Relaxed point defects in HfC4Al4 (P-3m1)

Each is one defect in a periodic cell, named by the atoms that it adds and removes. Nearby atoms may have rearranged, and its site needn't be the most stable one. Unless it was free, the lattice is the bulk crystal's, which may come from another functional.

One C vacancy (Al36C35Hf9), relaxed in r2SCAN:
80
Lattice="-9.9945 0 0 4.9972 -8.6555 0 14.9917 -8.6555 10.9372" pbc="T T T"
Hf 0.01 -5.765 0.012
Hf 3.322 -5.765 0.012
Hf 1.666 -2.896 0.012
C -0.004 -9.615 1.358
C 3.336 -9.615 1.358
C 6.663 -9.599 1.381
C -1.681 -6.741 1.381
C 1.666 -6.735 1.373
C 5.013 -6.741 1.381
C -3.331 -3.852 1.358
C -0.002 -3.846 1.373
C 3.334 -3.846 1.373
Al -3.331 -7.694 2.238
Al -0.007 -7.702 2.273
Al 3.338 -7.702 2.273
Al -4.987 -4.81 2.273
Al -1.676 -4.81 2.273
Al 1.666 -4.809 2.286
Al -6.659 -1.914 2.273
Al -3.331 -1.923 2.272
Al -0.004 -1.914 2.273
C 1.666 -10.579 4.207
C 4.999 -10.557 4.213
C 8.327 -10.557 4.213
C -0.02 -7.703 4.213
C 3.352 -7.703 4.213
C -1.684 -4.822 4.213
C 1.666 -4.809 4.215
C 5.016 -4.822 4.213
Al 1.666 -6.726 4.544
Al 0.005 -3.85 4.544
Al 3.326 -3.85 4.544
Al 0.01 -9.623 4.55
Al 3.322 -9.623 4.55
Al 6.663 -9.649 4.601
Al -1.638 -6.716 4.601
Al 4.97 -6.716 4.601
Al -3.331 -3.836 4.55
Al 6.663 -13.464 6.383
Al 10 -13.44 6.395
Al 13.32 -13.44 6.395
Al 4.974 -10.586 6.395
Al 8.352 -10.586 6.395
Al 11.66 -10.579 6.394
Al 3.313 -7.711 6.395
Al 10.013 -7.711 6.395
C 4.999 -12.503 6.713
C 8.327 -12.503 6.713
C 11.66 -12.498 6.717
C 3.327 -9.619 6.717
C 6.663 -9.616 6.683
C 9.998 -9.619 6.717
C 1.666 -6.73 6.713
C 4.998 -6.733 6.683
C 8.327 -6.733 6.683
Al 6.663 -7.694 6.771
Al 11.66 -12.493 8.647
Al 10.003 -9.622 8.647
Al 13.318 -9.622 8.647
Al 9.945 -15.359 8.659
Al 13.375 -15.359 8.659
Al 16.657 -15.382 8.651
Al 8.324 -12.505 8.651
Al 14.997 -12.505 8.651
Al 6.663 -9.674 8.659
C 6.663 -7.694 9.453
C 6.663 -13.464 9.571
C 9.99 -13.466 9.553
C 13.331 -13.466 9.553
C 5.001 -10.582 9.553
C 8.325 -10.582 9.553
C 11.66 -10.579 9.56
C 3.33 -7.689 9.553
C 9.996 -7.689 9.553
Hf 11.66 -14.415 10.908
Hf 9.996 -11.54 10.931
Hf 13.324 -11.54 10.931
Hf 4.988 -8.661 10.908
Hf 8.338 -8.661 10.908
Hf 11.66 -8.658 10.931
